Relaxed crystal structures

MgIrP (Pmc21), relaxed in r2SCAN:
{"group": "Pmc2_1", "cell": {"a": 3.845, "b": 8.089, "c": 6.333}, "sites": [["Mg", "2a", 0, 0.0889, 0], ["Mg", "2a", 0, 0.3537, 0.4322], ["Ir", "2b", 0.5, 0.1565, 0.6845], ["Ir", "2b", 0.5, 0.3332, 0.0812], ["P", "2b", 0.5, 0.1141, 0.3218], ["P", "2b", 0.5, 0.4271, 0.7487]]}

BaRhP (P213), relaxed in r2SCAN:
{"group": "P2_13", "cell": {"a": 6.501}, "sites": [["Ba", "4a", 0.1312, 0.1312, 0.1312], ["Rh", "4a", 0.4025, 0.4025, 0.4025], ["P", "4a", 0.8456, 0.8456, 0.8456]]}

NbRhP (Pnma), relaxed in r2SCANh:
{"group": "Pnma", "cell": {"a": 6.331, "b": 3.734, "c": 7.127}, "sites": [["Nb", "4c", 0.0299, 0.25, 0.6663], ["Rh", "4c", 0.1473, 0.25, 0.0617], ["P", "4c", 0.7645, 0.25, 0.1253]]}

NbFeP (Pnma), relaxed in r2SCAN:
{"group": "Pnma", "cell": {"a": 6.12, "b": 3.577, "c": 6.892}, "sites": [["Nb", "4c", 0.0201, 0.25, 0.6774], ["Fe", "4c", 0.1407, 0.25, 0.0628], ["P", "4c", 0.7792, 0.25, 0.1172]]}

BaCoP (P213), relaxed in r2SCAN:
{"group": "P2_13", "cell": {"a": 6.282}, "sites": [["Ba", "4a", 0.1408, 0.1408, 0.1408], ["Co", "4a", 0.3983, 0.3983, 0.3983], ["P", "4a", 0.8509, 0.8509, 0.8509]]}

ScRuP (Pnma), relaxed in r2SCAN:
{"group": "Pnma", "cell": {"a": 6.358, "b": 3.913, "c": 7.254}, "sites": [["Sc", "4c", 0.0191, 0.25, 0.6827], ["Ru", "4c", 0.1533, 0.25, 0.0617], ["P", "4c", 0.7831, 0.25, 0.1221]]}
